Relaxed crystal structures

Zr24BeAl6N12 (Amm2), no spin, relaxed in r2SCAN:
{"group": "Amm2", "cell": {"a": 11.702, "b": 10.122, "c": 11.41}, "sites": [["Zr", "4c", 0.2503, 0, 0], ["Zr", "8f", 0.252, 0.3334, 0.0035], ["Zr", "2a", 0, 0, 0.4547], ["Zr", "4d", 0, 0.3249, 0.4105], ["Zr", "2b", 0.5, 0, 0.5859], ["Zr", "4e", 0.5, 0.3337, 0.5844], ["Zr", "4c", 0.3565, 0, 0.2642], ["Zr", "8f", 0.3539, 0.3327, 0.263], ["Zr", "4c", 0.1459, 0, 0.7414], ["Zr", "8f", 0.1502, 0.3393, 0.7433], ["Al", "2a", 0, 0, 0.0834], ["Al", "4d", 0, 0.3178, 0.1214], ["Al", "2b", 0.5, 0, 0.893], ["Al", "4e", 0.5, 0.3329, 0.8947], ["N", "4c", 0.1942, 0, 0.3793], ["N", "8f", 0.1906, 0.3325, 0.3692], ["N", "4c", 0.3121, 0, 0.6364], ["N", "8f", 0.3132, 0.3346, 0.6351], ["Be", "2a", 0, 0, 0.2619]]}

Al6Zr24N13 (Amm2), no spin, relaxed in r2SCAN:
{"group": "Amm2", "cell": {"a": 11.829, "b": 10.152, "c": 11.244}, "sites": [["Zr", "4c", 0.2565, 0, 0], ["Zr", "8f", 0.2512, 0.333, -0.002], ["Zr", "2a", 0, 0, 0.4166], ["Zr", "4d", 0, 0.3361, 0.4129], ["Zr", "2b", 0.5, 0, 0.5766], ["Zr", "4e", 0.5, 0.3342, 0.5811], ["Zr", "4c", 0.3537, 0, 0.2602], ["Zr", "8f", 0.3572, 0.3319, 0.2583], ["Zr", "4c", 0.1575, 0, 0.7381], ["Zr", "8f", 0.1477, 0.3333, 0.7373], ["Al", "2a", 0, 0, 0.1102], ["Al", "4d", 0, 0.3298, 0.1093], ["Al", "2b", 0.5, 0, 0.8896], ["Al", "4e", 0.5, 0.3327, 0.8877], ["N", "4c", 0.1888, 0, 0.3667], ["N", "8f", 0.1937, 0.333, 0.3666], ["N", "4c", 0.3175, 0, 0.6276], ["N", "8f", 0.3117, 0.3334, 0.6314], ["N", "2a", 0, 0, 0.8067]]}

Al6Zr24N12F (Amm2), no spin, relaxed in r2SCAN:
{"group": "Amm2", "cell": {"a": 11.689, "b": 10.159, "c": 11.292}, "sites": [["Zr", "4c", 0.2484, 0, 0], ["Zr", "8f", 0.252, 0.3336, 0.0028], ["Zr", "2a", 0, 0, 0.4373], ["Zr", "4d", 0, 0.3261, 0.4122], ["Zr", "2b", 0.5, 0, 0.5834], ["Zr", "4e", 0.5, 0.3329, 0.5842], ["Zr", "4c", 0.3529, 0, 0.2623], ["Zr", "8f", 0.3552, 0.3339, 0.2631], ["Zr", "4c", 0.1455, 0, 0.7377], ["Zr", "8f", 0.1471, 0.3355, 0.7397], ["Al", "2a", 0, 0, 0.0781], ["Al", "4d", 0, 0.3257, 0.116], ["Al", "2b", 0.5, 0, 0.8938], ["Al", "4e", 0.5, 0.3339, 0.8919], ["N", "4c", 0.1882, 0, 0.373], ["N", "8f", 0.1903, 0.3307, 0.3657], ["N", "4c", 0.3118, 0, 0.635], ["N", "8f", 0.3108, 0.3321, 0.6346], ["F", "2a", 0, 0, 0.2426]]}
